Relaxed structures: Sc2BiO4Cl

The amount of P in Sc2BiO4Cl was varied, by putting it in place of one O atom in cells of 32, 16 and 8 atoms. In each cell the atoms and the lattice relaxed.

P substituting for O in Sc2BiO4Cl (P4/mmm), 6.25% P, spin-polarized, relaxed in PBEsol (VASP):
32
Lattice="0 7.7149 0 -8.0894 0 0 4.0447 3.8575 9.3733" pbc="T T T"
Cl -8.08 3.857 0.004
Cl -4.054 3.857 0.004
Sc -3.751 7.715 2.371
Sc -0.294 7.715 2.371
Sc -4.133 3.857 2.506
Sc 0.088 3.857 2.506
O -3.85 1.934 3.063
O -0.195 1.934 3.063
O -6.067 3.857 3.131
O -3.85 5.781 3.063
O -0.195 5.781 3.063
P -6.067 7.715 3.067
O -2.022 3.857 3.287
O -2.022 7.715 3.356
Bi -2.022 1.996 4.557
Bi -2.022 5.719 4.557
Bi 2.022 5.807 4.962
Bi 2.022 9.622 4.962
O -4.091 5.789 6.14
O 0.046 5.789 6.14
O -4.091 9.641 6.14
O 0.046 9.641 6.14
O -2.022 3.857 6.32
O 2.022 7.715 6.342
O 2.022 3.857 6.368
O -2.022 7.715 6.435
Sc -3.996 3.857 6.856
Sc -0.048 3.857 6.856
Sc -3.953 7.715 6.888
Sc -0.092 7.715 6.888
Cl 0.16 3.857 9.286
Cl 3.885 3.857 9.286

P substituting for O in Sc2BiO4Cl (P4/mmm), 25% P, spin-polarized, relaxed in PBEsol (VASP):
8
Lattice="3.9062 0 -0.0007 0 3.8389 0 -0.0017 0 9.5689" pbc="T T T"
Cl 3.194 3.825 0.096
Sc 1.241 3.825 1.932
O 1.243 1.905 2.302
P 3.195 3.825 3.814
Bi 1.239 1.905 5.03
O 1.242 3.825 6.536
O 3.197 1.905 6.551
Sc 3.195 3.825 7.125
